Relaxed structures from a DFT study of interstitial H near the interface of monoclinic HfO2(001) on amorphous SiO2

They can include metastable forms and reference structures, such as a clean host or a free molecule. Learned potentials proposed many of the starting structures, and made any amorphous part.

A periodic cell (HHf50O178Si39, charge -1), relaxed in r2SCAN:
268
Lattice="11.4649 0 0 0.1224 11.5557 0 0 0 26.6217" pbc="T T T"
O 10.515 1.84 0.111
O 0.567 4.08 0.064
O 2.901 8.644 0.108
O 7.954 8.844 0.14
O 3.465 11.318 0.097
O 1.194 6.736 0.22
O 6.137 4.153 0.305
O 2.796 2.289 0.517
O 0.602 9.312 0.519
O 7.47 0.262 0.627
O 9.683 5.28 0.577
Hf 5.699 11.403 0.668
O 5.475 7 0.797
Hf 3.558 6.774 0.963
Hf 10.008 9.016 0.985
Hf 0.799 2.24 1.229
Hf 7.752 4.511 1.224
Hf 9.139 0.8 1.408
Hf 4.723 3.184 1.378
Hf 0.151 5.585 1.594
Hf 2.422 10.102 1.561
Hf 6.837 7.999 1.696
O 1.203 0.318 1.786
O 8.316 2.708 1.802
O 3.611 4.892 1.764
O 5.857 9.736 1.896
O 10.653 7.363 2.02
O 5.483 1.454 2.368
O 10.142 10.701 2.412
O 7.768 6.172 2.472
O 0.927 3.777 2.557
O 3.304 8.364 2.585
O 8.631 8.68 2.739
O 10.828 1.757 2.751
O 6.308 4.039 2.826
O 1.697 6.282 2.837
O 3.861 10.975 2.797
O 3.553 2.857 3.243
O 8.158 0.577 3.293
O 10.361 5.133 3.265
O 1.257 9.743 3.284
O 5.916 7.598 3.525
Hf 0.226 0.012 3.664
Hf 7.154 2.312 3.686
Hf 2.636 4.625 3.709
Hf 9.512 6.981 3.724
Hf 4.849 9.362 3.76
Hf 3.988 1.062 4.038
Hf 1.788 7.942 4.142
Hf 8.683 10.318 4.105
Hf 10.873 3.363 4.168
Hf 6.336 5.697 4.182
O 1.948 0.799 4.421
O 8.866 3.054 4.513
O 4.336 5.407 4.481
O 6.668 10.056 4.46
O 11.242 7.571 4.58
O 5.881 1.33 5.042
O 1.324 3.646 5.116
O 8.238 5.938 5.132
O 10.563 10.562 5.059
O 3.663 8.259 5.173
O 11.162 1.479 5.353
O 6.612 3.794 5.396
O 2.076 6.088 5.433
O 8.961 8.399 5.385
O 4.387 10.736 5.362
O 3.609 2.051 5.919
O 1.377 8.982 5.936
O 8.295 11.309 5.942
O 10.512 4.384 5.984
O 5.972 6.589 6.073
Hf 1.604 1.747 6.301
Hf 6.293 10.973 6.308
Hf 8.491 4.065 6.362
Hf 3.941 6.365 6.391
Hf 10.862 8.632 6.355
Hf 9.918 0.429 6.726
Hf 5.331 2.759 6.728
Hf 0.787 5.072 6.803
Hf 7.715 7.355 6.801
Hf 3.12 9.664 6.757
O 8.98 2.247 7.144
O 4.369 4.537 7.144
O 6.717 9.127 7.097
O 2.148 11.456 7.053
O 11.328 6.866 7.247
O 6.224 1.058 7.668
O 1.665 3.361 7.728
O 10.894 10.287 7.659
O 8.592 5.659 7.791
O 4.016 7.965 7.776
O 4.792 10.532 7.944
O 0.112 1.303 7.969
O 7.027 3.635 8.01
O 9.362 8.207 8.038
O 2.458 5.928 8.057
O 8.844 0.1 8.536
O 2.023 9.313 8.525
O 4.292 2.442 8.554
O 11.171 4.72 8.649
O 6.687 7.049 8.7
Hf 7.924 1.887 8.925
Hf 1.102 11.129 8.898
Hf 3.33 4.218 8.993
Hf 5.679 8.819 8.953
Hf 10.244 6.53 9.083
Hf 4.713 0.61 9.3
Hf 0.173 2.905 9.399
Hf 9.396 9.843 9.371
Hf 7.112 5.217 9.459
Hf 2.508 7.566 9.47
O 2.715 0.274 9.682
O 7.4 9.569 9.715
O 9.648 2.453 9.89
O 5.102 4.902 9.86
O 0.542 7.115 9.933
O 11.275 10.148 10.219
O 6.599 0.854 10.266
O 2.038 3.185 10.326
O 8.981 5.408 10.443
O 4.442 7.746 10.394
O 5.144 10.243 10.522
O 0.471 1.008 10.57
O 7.345 3.305 10.559
O 2.84 5.609 10.654
O 9.707 7.95 10.714
O 4.325 1.626 11.088
O 2.124 8.852 11.124
O 8.976 10.972 11.148
O 11.266 3.865 11.293
O 6.717 6.11 11.504
Hf 2.324 1.231 11.559
Hf 9.226 3.627 11.633
Hf 4.713 5.923 11.644
Hf 7.067 10.474 11.613
Hf 0.127 8.263 11.726
Hf 6.134 2.205 11.818
Hf 3.87 9.479 11.915
Hf 10.757 11.55 11.855
Hf 1.56 4.606 12.073
Hf 8.425 7.021 12.338
O 7.526 8.754 12.333
O 3.026 11.153 12.358
O 5.013 3.865 12.498
O 1.479 6.884 12.579
O 10.995 9.841 12.72
O 9.631 1.663 12.834
O 7.211 0.677 12.899
O 2.551 2.908 12.889
O 4.033 7.709 12.991
O 7.602 3.082 13.078
O 9.386 4.912 13.136
O 5.463 10.523 13.093
O 0.69 0.668 13.171
O 10.488 7.066 13.153
O 3.299 5.4 13.287
O 4.766 1.607 13.628
Si 4.013 3.131 13.589
Si 2.737 6.897 13.597
Si 8.237 1.715 13.69
O 0.492 4.806 13.7
Si 10.597 5.606 13.986
Si 5.019 0.052 14.26
O 8.043 6.895 14.276
O 1.603 9.84 14.265
Si 0.833 11.3 14.494
O 3.965 3.586 15.089
O 2.33 7.433 15.059
O 3.916 11.001 15.079
O 10.797 11.012 15.09
O 8.172 1.689 15.311
O 6.112 0.27 15.41
Si 1.607 8.804 15.533
O 8.965 9.062 15.477
O 10.43 5.474 15.591
O 1.541 0.445 15.717
Si 8.118 7.666 15.679
O 11.518 8.594 15.885
Si 10.338 9.719 15.984
O 6.629 7.987 16.156
Si 6.858 1.394 16.29
Si 2.903 11.127 16.321
O 5.984 2.756 16.517
Si 4.599 3.64 16.576
O 2.373 9.631 16.706
O 4.707 5.2 16.925
O 8.78 6.821 16.914
Si 10.079 5.892 17.129
O 4.414 7.806 17.373
O 3.478 2.959 17.51
O 10.202 10.211 17.499
O 3.465 0.313 17.564
Si 5.971 8.228 17.616
O 7.174 0.715 17.718
O 2.332 6.173 17.738
O 11.275 6.777 17.757
Si 3.943 6.32 17.88
O 6.315 9.791 17.904
O 9.924 4.667 18.225
Si 3.097 1.673 18.384
O 1.523 1.622 18.698
Si 1.07 6.43 18.705
Si 7.005 10.991 18.719
O 6.531 7.327 18.813
Si 10.048 10.525 19.066
H 6.089 4.661 19.297
O 10.735 0.326 19.396
O 4.358 6.121 19.388
O 8.456 10.638 19.378
O 0.658 5.136 19.588
O 4.017 1.73 19.693
Si 10.695 4.361 19.668
O 1.343 7.689 19.668
Si 0.368 1.428 19.82
Si 6.061 6.068 19.817
O 11.009 2.798 19.905
O 10.752 9.358 19.945
O 5.922 11.322 19.873
O 7.679 5.835 20.362
Si 0.737 8.899 20.513
O 1.822 10.116 20.468
Si 4.842 0.768 20.691
O 9.901 4.797 21.011
O 1.141 0.984 21.203
O 5.587 6.589 21.378
O 5.896 1.654 21.523
O 3.668 0.013 21.564
Si 8.403 5.115 21.554
Si 2.19 11.243 21.587
O 5.093 4.062 22.049
O 7.692 3.686 22.062
O 0.561 8.475 22.074
Si 6.256 2.987 22.35
Si 5.06 5.626 22.51
O 8.451 6.124 22.867
O 1.723 10.617 23.038
O 3.592 5.855 23.124
Si 0.768 9.331 23.422
O 6.039 5.738 23.826
O 6.106 2.456 23.904
Si 7.41 6.522 24.043
O 10.803 9.806 23.991
O 10.128 0.697 24.348
O 7.116 8.093 24.32
O 11.283 2.975 24.423
O 1.729 4.715 24.376
O 8.296 10.367 24.507
O 3.554 1.42 24.585
Si 3.259 5.183 24.555
O 1.363 8.401 24.608
O 10.704 5.476 24.795
Si 9.816 10.755 24.817
Si 4.84 2.425 24.885
O 4.146 3.873 24.954
Si 0.36 4.359 25.072
Si 11.113 1.603 25.209
Si 7.286 9.371 25.305
O 8.108 5.977 25.439
O 1.144 1.05 25.676
O 3.484 6.21 25.734
O 5.961 10.178 25.725
Si 9.68 6.186 25.816
Si 2.781 1.087 25.972
O 10.131 7.702 26.03
Si 1.403 8.218 26.203
O 5.232 1.815 26.367
O 9.98 10.768 26.439

A periodic cell (HHf50O178Si39, charge -1), relaxed in r2SCAN:
268
Lattice="11.4649 0 0 0.1224 11.5557 0 0 0 26.6217" pbc="T T T"
O 0.592 4.095 0.034
O 10.524 1.861 0.086
O 2.912 8.663 0.077
O 7.97 8.861 0.118
O 3.482 11.334 0.078
O 1.231 6.736 0.215
O 6.141 4.176 0.286
O 2.807 2.305 0.496
O 9.679 5.276 0.548
O 0.608 9.309 0.503
O 7.475 0.279 0.594
Hf 5.706 11.417 0.649
O 5.503 7.023 0.732
Hf 3.589 6.787 0.9
Hf 10.017 9.02 0.971
Hf 0.806 2.241 1.208
Hf 7.757 4.51 1.216
Hf 9.147 0.803 1.386
Hf 4.726 3.198 1.362
Hf 2.427 10.107 1.542
Hf 0.157 5.586 1.577
O 3.616 4.918 1.731
Hf 6.844 8.011 1.676
O 1.209 0.322 1.765
O 8.318 2.706 1.786
O 5.863 9.749 1.873
O 10.653 7.36 1.999
O 5.478 1.455 2.337
O 7.765 6.176 2.45
O 10.145 10.701 2.394
O 0.925 3.776 2.532
O 3.302 8.354 2.552
O 10.828 1.754 2.727
O 8.635 8.678 2.72
O 6.307 4.035 2.808
O 1.671 6.273 2.839
O 3.859 10.972 2.781
O 3.552 2.865 3.215
O 10.35 5.127 3.237
O 8.15 0.569 3.263
O 1.26 9.745 3.263
O 5.902 7.592 3.485
Hf 0.223 0.01 3.647
Hf 7.152 2.306 3.668
Hf 2.629 4.631 3.694
Hf 9.51 6.976 3.707
Hf 4.843 9.36 3.74
Hf 3.981 1.066 4.017
Hf 10.868 3.36 4.148
Hf 1.782 7.94 4.122
Hf 8.679 10.316 4.089
Hf 6.33 5.697 4.164
O 1.944 0.801 4.397
O 6.664 10.04 4.444
O 8.862 3.043 4.495
O 4.332 5.402 4.464
O 11.236 7.569 4.561
O 5.873 1.327 5.015
O 10.557 10.561 5.039
O 1.318 3.646 5.09
O 8.232 5.935 5.108
O 3.656 8.259 5.149
O 11.158 1.476 5.334
O 4.382 10.733 5.343
O 6.608 3.791 5.377
O 2.074 6.085 5.417
O 8.957 8.395 5.37
O 3.601 2.051 5.894
O 1.369 8.975 5.917
O 8.285 11.312 5.915
O 10.503 4.381 5.958
O 5.965 6.597 6.045
Hf 1.597 1.741 6.284
Hf 8.484 4.058 6.346
Hf 10.855 8.622 6.344
Hf 6.286 10.963 6.291
Hf 3.934 6.361 6.376
Hf 9.909 0.422 6.71
Hf 5.324 2.756 6.709
Hf 3.11 9.659 6.741
Hf 0.778 5.068 6.786
Hf 7.707 7.352 6.787
O 2.136 11.449 7.031
O 8.975 2.242 7.131
O 4.367 4.536 7.128
O 6.718 9.128 7.091
O 11.314 6.857 7.229
O 6.211 1.05 7.644
O 10.882 10.279 7.638
O 1.653 3.353 7.7
O 8.578 5.654 7.764
O 4.005 7.958 7.756
O 4.782 10.52 7.927
O 0.098 1.291 7.954
O 7.018 3.627 7.99
O 2.446 5.919 8.036
O 9.351 8.197 8.032
O 8.822 0.082 8.513
O 4.279 2.434 8.53
O 2.01 9.303 8.506
O 11.156 4.708 8.623
O 6.671 7.038 8.68
Hf 7.91 1.875 8.909
Hf 5.664 8.809 8.944
Hf 1.082 11.113 8.883
Hf 3.315 4.21 8.974
Hf 10.224 6.517 9.076
Hf 4.695 0.6 9.278
Hf 0.149 2.894 9.379
Hf 7.101 5.207 9.44
Hf 9.377 9.834 9.366
Hf 2.49 7.555 9.458
O 2.696 0.262 9.654
O 7.385 9.541 9.723
O 5.093 4.891 9.846
O 9.627 2.432 9.881
O 0.523 7.103 9.913
O 6.581 0.84 10.245
O 11.255 10.135 10.202
O 2.012 3.176 10.292
O 8.967 5.368 10.399
O 4.428 7.735 10.378
O 7.323 3.292 10.535
O 5.125 10.231 10.51
O 0.452 0.993 10.563
O 2.828 5.595 10.625
O 9.686 7.916 10.724
O 4.304 1.612 11.057
O 2.104 8.828 11.111
O 8.957 10.969 11.133
O 11.238 3.857 11.266
Hf 2.307 1.204 11.535
O 6.712 6.11 11.515
Hf 9.2 3.629 11.614
Hf 4.701 5.901 11.631
Hf 7.048 10.47 11.606
Hf 0.099 8.239 11.719
Hf 6.115 2.191 11.797
Hf 3.852 9.454 11.904
Hf 10.739 11.542 11.855
Hf 1.534 4.589 12.041
O 2.997 11.124 12.332
Hf 8.387 7.029 12.421
O 7.523 8.771 12.368
O 4.99 3.845 12.472
O 1.451 6.839 12.539
O 10.965 9.821 12.696
O 9.614 1.658 12.829
O 2.519 2.881 12.835
O 7.194 0.673 12.883
O 7.584 3.08 13.046
O 4.002 7.675 12.972
O 9.347 4.933 13.124
O 5.441 10.51 13.083
O 0.665 0.619 13.188
O 3.275 5.362 13.249
O 10.462 7.072 13.194
Si 3.975 3.104 13.547
O 4.748 1.588 13.582
Si 2.705 6.854 13.57
Si 8.216 1.718 13.675
O 0.459 4.776 13.669
Si 10.58 5.589 13.985
Si 4.997 0.048 14.245
O 1.566 9.773 14.261
O 7.969 6.931 14.359
Si 0.79 11.229 14.499
O 3.86 3.512 15.046
O 2.277 7.364 15.024
O 3.877 11.018 15.048
O 10.737 10.948 15.064
O 8.128 1.718 15.294
O 6.086 0.275 15.396
Si 1.59 8.732 15.535
O 10.419 5.441 15.587
O 8.913 9.02 15.652
O 1.479 0.334 15.759
Si 8.067 7.614 15.814
O 11.501 8.574 15.92
Si 10.321 9.695 16.036
Si 6.805 1.429 16.267
Si 2.888 11.052 16.316
O 6.598 7.873 16.401
O 5.899 2.765 16.471
Si 4.474 3.608 16.539
O 2.439 9.525 16.67
O 4.45 5.145 16.883
O 8.774 6.719 16.986
Si 10.117 5.844 17.142
O 3.39 2.841 17.456
O 10.285 10.272 17.529
O 3.443 0.209 17.581
O 7.145 0.795 17.713
O 2.41 6.315 17.689
O 11.302 6.745 17.745
O 6.236 9.926 17.821
Si 6.008 8.314 17.85
O 4.522 7.707 17.959
O 9.983 4.621 18.246
Si 4.057 6.097 18.229
Si 3.062 1.581 18.37
O 1.496 1.499 18.716
Si 1.156 6.452 18.652
Si 6.984 11.056 18.69
O 5.601 5.576 18.89
Si 10.035 10.546 19.09
O 6.835 7.848 19.19
O 8.432 10.653 19.323
O 10.675 0.348 19.511
O 0.747 5.144 19.554
H 3.489 5.755 19.582
O 3.993 1.701 19.672
Si 10.802 4.365 19.666
O 1.307 7.7 19.673
Si 0.372 1.401 19.874
Si 6.406 6.457 19.915
O 5.944 11.341 19.896
O 11.089 2.81 19.957
O 10.715 9.368 19.973
O 7.716 5.648 20.371
Si 0.712 8.902 20.514
O 1.8 10.124 20.482
Si 4.835 0.775 20.686
O 9.998 4.814 21.02
O 1.157 0.983 21.257
O 5.537 6.766 21.294
O 5.878 1.701 21.501
O 3.681 0.007 21.575
Si 8.516 5.034 21.603
Si 2.201 11.232 21.606
O 5.254 4.171 21.902
O 7.803 3.626 22.11
O 0.543 8.476 22.078
Si 6.302 3.015 22.319
Si 5.095 5.704 22.412
O 8.489 6.145 22.818
O 3.621 5.852 23.028
O 1.751 10.595 23.058
Si 0.771 9.325 23.422
O 6.068 5.831 23.72
O 6.099 2.512 23.869
Si 7.453 6.568 24.002
O 10.814 9.816 23.999
O 10.15 0.717 24.329
O 1.741 4.771 24.329
O 7.178 8.137 24.274
O 11.326 2.99 24.394
Si 3.278 5.221 24.484
O 8.309 10.416 24.499
O 3.558 1.446 24.562
O 1.357 8.375 24.596
O 10.712 5.479 24.769
Si 9.833 10.782 24.81
Si 4.84 2.456 24.858
O 4.155 3.908 24.887
Si 0.388 4.379 25.045
Si 11.134 1.625 25.188
Si 7.309 9.404 25.288
O 8.123 5.99 25.385
O 1.158 1.06 25.664
O 3.519 6.259 25.651
O 5.97 10.187 25.701
Si 9.69 6.187 25.794
Si 2.796 1.102 25.954
O 10.144 7.699 26.017
Si 1.413 8.218 26.19
O 5.239 1.845 26.335
O 9.995 10.788 26.432

A periodic cell (HHf50O178Si39, charge -1), relaxed in r2SCAN:
268
Lattice="11.4649 0 0 0.1224 11.5557 0 0 0 26.6217" pbc="T T T"
O 10.509 1.85 0.1
O 0.539 4.099 0.053
O 2.898 8.664 0.095
O 7.952 8.855 0.119
O 3.459 11.335 0.093
O 1.181 6.759 0.197
O 6.142 4.186 0.317
O 2.787 2.302 0.528
O 9.658 5.312 0.544
O 0.603 9.325 0.501
O 7.465 0.264 0.629
Hf 5.691 11.414 0.668
O 5.471 7.025 0.758
Hf 3.558 6.798 0.94
Hf 10.01 9.034 0.966
Hf 0.792 2.249 1.216
Hf 7.76 4.509 1.234
Hf 9.139 0.803 1.394
Hf 4.724 3.206 1.397
Hf 2.412 10.114 1.546
Hf 0.144 5.604 1.576
Hf 6.833 8.008 1.677
O 1.19 0.324 1.774
O 8.312 2.703 1.802
O 3.607 4.918 1.753
O 5.853 9.742 1.888
O 10.641 7.373 2.004
O 5.481 1.461 2.386
O 10.138 10.705 2.398
O 0.921 3.789 2.542
O 7.756 6.18 2.464
O 3.295 8.367 2.57
O 10.821 1.764 2.74
O 8.623 8.685 2.726
O 6.305 4.038 2.83
O 1.677 6.29 2.827
O 3.856 10.979 2.787
O 3.55 2.871 3.243
O 10.341 5.133 3.237
O 8.156 0.575 3.288
O 1.251 9.749 3.274
O 5.899 7.595 3.501
Hf 0.217 0.017 3.651
Hf 7.146 2.304 3.685
Hf 2.621 4.636 3.699
Hf 9.501 6.984 3.708
Hf 4.84 9.363 3.747
Hf 3.983 1.065 4.032
Hf 1.779 7.947 4.128
Hf 8.675 10.317 4.094
Hf 10.865 3.368 4.151
Hf 6.326 5.702 4.173
O 1.941 0.802 4.407
O 8.86 3.054 4.503
O 4.327 5.405 4.476
O 6.66 10.046 4.454
O 11.233 7.569 4.565
O 5.875 1.324 5.044
O 10.554 10.56 5.045
O 1.314 3.645 5.103
O 8.228 5.937 5.119
O 3.654 8.257 5.162
O 11.153 1.478 5.339
O 6.604 3.789 5.392
O 2.067 6.085 5.421
O 8.953 8.394 5.377
O 4.378 10.733 5.353
O 3.601 2.048 5.913
O 1.368 8.977 5.926
O 8.285 11.302 5.932
O 10.503 4.386 5.968
O 5.962 6.593 6.06
Hf 1.595 1.741 6.286
Hf 10.855 8.621 6.345
Hf 6.285 10.963 6.3
Hf 8.484 4.058 6.35
Hf 3.932 6.358 6.381
Hf 9.91 0.42 6.71
Hf 5.325 2.751 6.721
Hf 3.113 9.656 6.747
Hf 0.779 5.066 6.791
Hf 7.708 7.347 6.792
O 2.139 11.447 7.038
O 8.97 2.237 7.132
O 4.368 4.534 7.141
O 6.716 9.122 7.099
O 11.318 6.857 7.236
O 10.884 10.278 7.643
O 6.215 1.047 7.661
O 1.658 3.353 7.715
O 8.581 5.652 7.776
O 4.008 7.955 7.77
O 4.784 10.518 7.936
O 0.102 1.292 7.951
O 7.02 3.626 8.003
O 2.448 5.917 8.047
O 9.353 8.193 8.035
O 8.831 0.082 8.522
O 4.285 2.431 8.548
O 2.013 9.299 8.513
O 11.16 4.707 8.631
O 6.672 7.031 8.692
Hf 7.912 1.871 8.91
Hf 5.668 8.803 8.947
Hf 1.088 11.114 8.879
Hf 3.323 4.207 8.982
Hf 10.23 6.513 9.077
Hf 4.704 0.595 9.29
Hf 0.163 2.892 9.38
Hf 7.104 5.202 9.448
Hf 9.382 9.83 9.359
Hf 2.497 7.553 9.461
O 2.706 0.251 9.667
O 7.392 9.534 9.723
O 9.638 2.434 9.872
O 5.097 4.885 9.866
O 0.532 7.099 9.92
O 11.262 10.125 10.2
O 6.591 0.832 10.253
O 2.028 3.166 10.308
O 8.969 5.372 10.412
O 4.433 7.725 10.397
O 0.459 0.987 10.547
O 7.333 3.284 10.545
O 5.135 10.222 10.515
O 2.832 5.591 10.643
O 9.692 7.912 10.726
O 4.317 1.601 11.08
O 2.111 8.83 11.114
O 8.965 10.948 11.136
O 11.256 3.852 11.271
Hf 2.311 1.197 11.539
O 6.715 6.099 11.53
Hf 9.214 3.609 11.607
Hf 4.708 5.901 11.645
Hf 7.056 10.45 11.608
Hf 0.116 8.237 11.716
Hf 6.13 2.179 11.806
Hf 10.749 11.527 11.835
Hf 3.859 9.452 11.91
Hf 1.56 4.575 12.048
Hf 8.414 7.015 12.387
O 7.525 8.745 12.365
O 3.024 11.128 12.351
O 5.003 3.832 12.498
O 1.465 6.86 12.57
O 10.988 9.82 12.7
O 9.634 1.645 12.802
O 7.212 0.653 12.873
O 2.542 2.871 12.859
O 4.008 7.695 13.009
O 0.696 0.637 13.139
O 7.605 3.057 13.06
O 9.358 4.918 13.105
O 5.449 10.483 13.089
O 10.487 7.053 13.169
O 3.286 5.378 13.279
O 4.776 1.564 13.619
Si 4.001 3.073 13.567
Si 2.713 6.87 13.599
Si 8.244 1.687 13.664
O 0.48 4.768 13.668
Si 10.591 5.572 13.955
O 1.59 9.795 14.249
Si 5.025 0.011 14.262
O 8.078 6.918 14.356
Si 0.829 11.266 14.461
O 10.778 11.013 15.034
O 3.899 3.51 15.068
O 2.284 7.382 15.072
O 3.921 11.003 15.107
O 8.193 1.649 15.28
O 6.163 0.182 15.373
Si 1.58 8.776 15.531
O 8.925 9.123 15.528
O 10.409 5.389 15.552
O 1.52 0.392 15.697
Si 8.21 7.666 15.768
O 11.486 8.616 15.905
Si 10.325 9.768 15.991
Si 6.89 1.315 16.261
Si 2.884 11.103 16.336
O 5.962 2.645 16.442
O 6.742 7.817 16.396
Si 4.58 3.507 16.531
O 2.401 9.576 16.685
O 4.797 5.077 16.84
O 9.035 6.92 16.976
Si 10.253 5.867 17.094
O 3.452 2.911 17.496
O 10.237 10.309 17.487
O 3.363 0.304 17.603
O 0.153 6.58 17.586
O 4.551 7.648 17.636
O 7.249 0.679 17.686
Si 6.052 8.281 17.773
O 6.269 9.864 17.841
Si 4.19 6.093 17.954
O 2.605 5.933 18.104
O 9.996 4.701 18.228
Si 2.919 1.673 18.394
O 1.305 1.655 18.543
Si 6.988 11.021 18.742
Si 1.209 6.348 18.786
Si 10.027 10.53 19.068
O 6.642 7.651 19.163
O 4.931 5.655 19.318
O 8.43 10.545 19.354
O 10.616 0.356 19.474
H 5.765 2.038 19.62
O 1.381 7.689 19.644
Si 10.695 4.366 19.694
O 0.646 5.156 19.721
Si 0.309 1.429 19.815
O 3.559 1.739 19.828
O 10.781 9.337 19.875
O 5.92 11.304 19.894
O 10.963 2.816 19.988
Si 6.138 6.412 20.071
O 7.382 5.434 20.332
O 1.852 10.132 20.4
Si 4.949 1.057 20.496
Si 0.776 8.93 20.472
O 9.797 4.873 20.948
O 1.145 0.972 21.134
O 3.751 0.038 21.46
O 5.503 6.814 21.519
Si 2.314 11.284 21.497
Si 8.321 4.973 21.565
O 5.729 1.583 21.87
O 5.274 4.176 22.02
O 0.583 8.505 22.035
O 7.775 3.542 22.145
Si 6.272 2.956 22.447
Si 5.056 5.676 22.581
O 8.276 6.138 22.729
O 1.78 10.643 22.961
O 3.552 5.798 23.099
Si 0.819 9.389 23.367
O 5.973 5.838 23.911
Si 7.38 6.581 24.018
O 10.843 9.846 23.954
O 6.165 2.645 24.059
O 10.129 0.719 24.333
O 7.135 8.154 24.272
O 11.25 2.999 24.412
O 1.7 4.725 24.369
O 8.317 10.395 24.494
O 3.587 1.455 24.606
Si 3.22 5.191 24.568
O 1.381 8.446 24.576
O 10.691 5.504 24.762
Si 9.842 10.77 24.791
Si 4.847 2.475 24.942
O 4.103 3.903 25.019
Si 0.33 4.375 25.063
Si 11.108 1.622 25.195
Si 7.296 9.413 25.288
O 8.128 6.018 25.357
O 1.147 1.088 25.663
O 3.454 6.268 25.696
O 5.968 10.206 25.717
Si 9.68 6.221 25.788
Si 2.784 1.11 25.969
O 10.137 7.733 26.004
Si 1.404 8.24 26.168
O 5.228 1.842 26.417
O 9.99 10.78 26.419
